Relaxed structures: Pnma NdRhO3(100) on C2/c BiVO4(010)

2 cells of NdRhO3(100) on 3 of BiVO4(010), with [001] along [101]; the film is strained by −1.3% and −4.2% in the plane and +3.4% along its normal. The learned potential PET-MAD placed the film on the substrate, for up to three pairs of terminations. DFT then relaxed up to 6 Å on each side of the interface, with the rest of the substrate held and the rest of the film rigid, and the same atoms of each slab alone.

The interface (Bi24Nd32O192Rh32V24), relaxed in r2SCAN+rVV10:
304
Lattice="0.0016 5.1177 0 -15.3312 0 0 0 0 60.48" pbc="T T F"
O -13.314 1.145 6.702
O -8.204 1.145 6.702
O -3.094 1.145 6.702
O -14.814 3.979 6.707
O -9.704 3.979 6.707
O -4.593 3.979 6.707
V -14.056 0.001 7.644
V -8.945 0.001 7.644
V -3.835 0.001 7.644
Bi -11.49 2.563 7.678
Bi -6.38 2.563 7.678
Bi -1.269 2.563 7.678
O -12.725 4.291 8.531
O -7.614 4.291 8.531
O -2.504 4.291 8.531
O -10.256 0.831 8.55
O -5.145 0.831 8.55
O -0.035 0.831 8.55
O -12.746 1.801 9.49
O -7.636 1.801 9.49
O -2.525 1.801 9.49
O -10.241 3.321 9.483
O -5.131 3.321 9.483
O -0.02 3.321 9.483
V -14.052 2.558 10.385
V -8.942 2.558 10.385
V -3.831 2.558 10.385
Bi -11.495 5.117 10.387
Bi -6.384 5.117 10.387
Bi -1.274 5.117 10.387
O -14.738 1.327 11.331
O -9.627 1.327 11.331
O -4.517 1.327 11.331
O -13.372 3.794 11.325
O -8.261 3.794 11.325
O -3.151 3.794 11.325
O -12.211 1.288 12.433
O -7.1 1.288 12.433
O -1.99 1.288 12.433
O -10.784 3.829 12.433
O -5.674 3.829 12.433
O -0.564 3.829 12.433
Bi -14.054 0 13.35
Bi -8.943 0 13.35
Bi -3.833 0 13.35
V -11.498 2.559 13.355
V -6.387 2.559 13.355
V -1.277 2.559 13.355
O -10.22 1.835 14.271
O -5.11 1.835 14.271
O 0 1.835 14.271
O -12.775 3.282 14.271
O -7.664 3.282 14.271
O -2.554 3.282 14.271
O -12.775 0.724 15.31
O -7.665 0.724 15.31
O -2.555 0.724 15.31
O -10.22 4.394 15.31
O -5.109 4.394 15.31
O 0.001 4.394 15.31
V -11.498 0 16.226
V -6.388 0 16.226
V -1.278 0 16.226
Bi -14.053 2.559 16.231
Bi -8.942 2.559 16.231
Bi -3.832 2.559 16.231
O -10.785 1.271 17.147
O -5.675 1.271 17.147
O -0.565 1.271 17.147
O -12.21 3.847 17.147
O -7.099 3.847 17.147
O -1.989 3.847 17.147
O -13.34 1.271 18.215
O -8.23 1.271 18.215
O -3.12 1.271 18.215
O -14.765 3.847 18.215
O -9.655 3.847 18.215
O -4.544 3.847 18.215
V -14.054 0 19.137
V -8.943 0 19.137
V -3.833 0 19.137
Bi -11.498 2.559 19.132
Bi -6.387 2.559 19.132
Bi -1.277 2.559 19.132
O -10.22 0.724 20.053
O -5.11 0.724 20.053
O 0.001 0.724 20.053
O -12.775 4.394 20.053
O -7.665 4.394 20.053
O -2.554 4.394 20.053
O -12.776 1.835 21.092
O -7.665 1.835 21.092
O -2.555 1.835 21.092
O -10.219 3.282 21.092
O -5.109 3.282 21.092
O 0.001 3.282 21.092
Bi -11.498 0 22.013
Bi -6.388 0 22.013
Bi -1.278 0 22.013
V -14.053 2.559 22.008
V -8.942 2.559 22.008
V -3.832 2.559 22.008
O -14.766 1.288 22.93
O -9.655 1.288 22.93
O -4.545 1.288 22.93
O -13.34 3.83 22.93
O -8.229 3.83 22.93
O -3.119 3.83 22.93
O -7.129 1.294 23.945
O -1.948 1.327 23.997
O -12.203 1.387 23.992
O -5.628 3.915 24.031
O -0.569 3.901 23.991
O -10.807 3.802 24.081
Bi -14.076 0.043 24.86
V -6.396 2.533 24.872
V -1.278 2.605 24.901
Bi -9.025 4.934 24.92
Bi -3.925 5.059 24.886
V -11.485 2.498 25.066
O -10.13 1.709 25.723
O -5.187 1.799 25.782
O -15.264 1.912 25.793
O -2.535 3.261 25.826
O -7.604 3.216 25.862
O -12.896 3.417 25.853
O -12.546 1.057 26.607
O -10.427 4.121 26.723
O -4.774 4.534 26.981
O -15.285 4.423 27.059
Bi -13.999 2.621 27.53
V -11.501 0.016 27.61
O -7.483 0.663 27.625
O -1.766 1.344 27.795
Bi -8.757 2.387 28.11
Bi -3.667 2.47 28.13
V -6.048 4.884 28.083
V -1.047 5.025 28.303
O -10.483 0.972 28.521
O -6.564 3.339 28.564
O -12.632 4.293 28.593
O -2.335 3.987 28.697
O -5.271 0.306 29.5
O -0.033 0.161 29.656
O -8.494 2.556 30.271
O -4.131 2.666 30.271
O -11.849 2.559 30.418
O -0.566 2.666 30.376
Nd -13.876 3.7 30.893
Nd -6.3 3.581 30.983
O -2.441 0.538 31.058
O -10.13 0.397 31.226
Rh -4.369 1.002 31.413
Rh -8.291 0.942 31.5
Rh -11.971 0.997 31.53
Rh -0.507 1.024 31.451
O -6.322 1.464 31.745
Nd -2.332 3.417 31.7
O -13.91 1.534 31.751
Nd -10.165 3.309 31.862
O -12.408 4.338 32.649
O -7.838 4.349 32.608
O -4.752 4.394 32.566
O -0.109 4.381 32.612
O -3.925 1.791 33.195
O -11.671 1.732 33.346
O -8.557 1.779 33.335
O -0.905 1.801 33.263
Nd -13.969 0.708 33.952
Nd -6.26 0.719 33.958
O -2.436 4.009 34.047
O -10.119 3.968 34.151
Rh -12.047 3.426 34.425
Rh -8.19 3.449 34.419
Rh -4.338 3.451 34.366
Rh -0.532 3.456 34.4
O -13.957 2.895 34.695
O -6.265 2.915 34.661
Nd -10.105 1.021 34.939
Nd -2.431 1.051 34.888
O -12.403 5.086 35.608
O -7.8 5.105 35.614
O -4.719 5.093 35.59
O -0.153 5.111 35.607
O -11.681 2.519 36.245
O -4.016 2.519 36.245
O -8.551 2.559 36.253
O -0.886 2.559 36.253
Nd -13.929 3.603 36.94
Nd -6.264 3.603 36.94
O -10.097 0.353 37.159
O -2.431 0.353 37.159
Rh -12.025 0.877 37.425
Rh -8.191 0.876 37.424
Rh -4.36 0.877 37.425
Rh -0.526 0.876 37.424
O -13.956 1.4 37.695
O -6.291 1.4 37.695
Nd -10.116 3.265 37.906
Nd -2.45 3.265 37.906
O -7.835 4.305 38.593
O -0.169 4.305 38.593
O -12.373 4.351 38.609
O -4.707 4.351 38.609
O -11.667 1.75 39.266
O -8.537 1.791 39.253
O -4.002 1.75 39.266
O -0.871 1.791 39.253
Nd -13.952 0.704 39.954
Nd -6.286 0.704 39.954
O -10.122 3.956 40.166
O -2.456 3.956 40.166
Rh -12.025 3.434 40.435
Rh -8.192 3.432 40.437
Rh -4.359 3.434 40.435
Rh -0.527 3.432 40.437
O -13.928 2.91 40.703
O -6.263 2.91 40.703
Nd -10.101 1.04 40.918
Nd -2.435 1.04 40.918
O -12.382 0.005 41.607
O -4.716 0.005 41.607
O -7.845 5.077 41.617
O -0.179 5.077 41.617
O -11.681 2.519 42.268
O -4.016 2.519 42.268
O -8.551 2.559 42.275
O -0.886 2.559 42.275
Nd -13.929 3.603 42.963
Nd -6.264 3.603 42.963
O -10.097 0.353 43.182
O -2.431 0.353 43.182
Rh -12.025 0.877 43.447
Rh -8.191 0.876 43.447
Rh -4.36 0.877 43.447
Rh -0.526 0.876 43.447
O -13.956 1.4 43.718
O -6.291 1.4 43.718
Nd -10.116 3.265 43.929
Nd -2.45 3.265 43.929
O -7.835 4.305 44.616
O -0.169 4.305 44.616
O -12.373 4.351 44.632
O -4.707 4.351 44.632
O -11.667 1.75 45.289
O -8.537 1.791 45.276
O -4.002 1.75 45.289
O -0.871 1.791 45.276
Nd -13.952 0.704 45.976
Nd -6.286 0.704 45.976
O -10.122 3.956 46.189
O -2.456 3.956 46.189
Rh -12.025 3.434 46.458
Rh -8.192 3.432 46.459
Rh -4.359 3.434 46.458
Rh -0.527 3.432 46.459
O -13.928 2.91 46.726
O -6.263 2.91 46.726
Nd -10.101 1.04 46.94
Nd -2.435 1.04 46.94
O -12.382 0.005 47.63
O -4.716 0.005 47.63
O -7.845 5.077 47.64
O -0.179 5.077 47.64
O -11.681 2.519 48.29
O -4.016 2.519 48.29
O -8.551 2.559 48.298
O -0.886 2.559 48.298
Nd -13.945 3.573 49.009
Nd -6.28 3.573 49.009
O -10.119 0.374 49.242
O -2.453 0.374 49.242
Rh -12.044 0.882 49.533
Rh -8.193 0.886 49.536
Rh -4.378 0.882 49.533
Rh -0.527 0.886 49.536
O -13.951 1.386 49.902
O -6.286 1.386 49.902
Nd -10.118 3.253 49.983
Nd -2.452 3.253 49.983
O -12.345 4.308 50.607
O -7.883 4.313 50.605
O -4.68 4.308 50.607
O -0.217 4.313 50.605
O -11.683 1.796 51.359
O -8.549 1.798 51.36
O -4.018 1.796 51.359
O -0.884 1.798 51.36
Nd -13.947 0.819 52.31
Nd -6.282 0.819 52.31
O -10.114 4.021 52.299
O -2.448 4.021 52.299
Rh -12.098 3.617 52.462
Rh -8.133 3.614 52.462
Rh -4.432 3.617 52.462
Rh -0.467 3.614 52.462
O -13.948 3.126 52.842
O -6.283 3.126 52.842
Nd -10.114 1.065 53.102
Nd -2.448 1.065 53.102
O -12.14 0.022 53.664
O -8.09 0.019 53.664
O -4.474 0.022 53.664
O -0.424 0.019 53.664
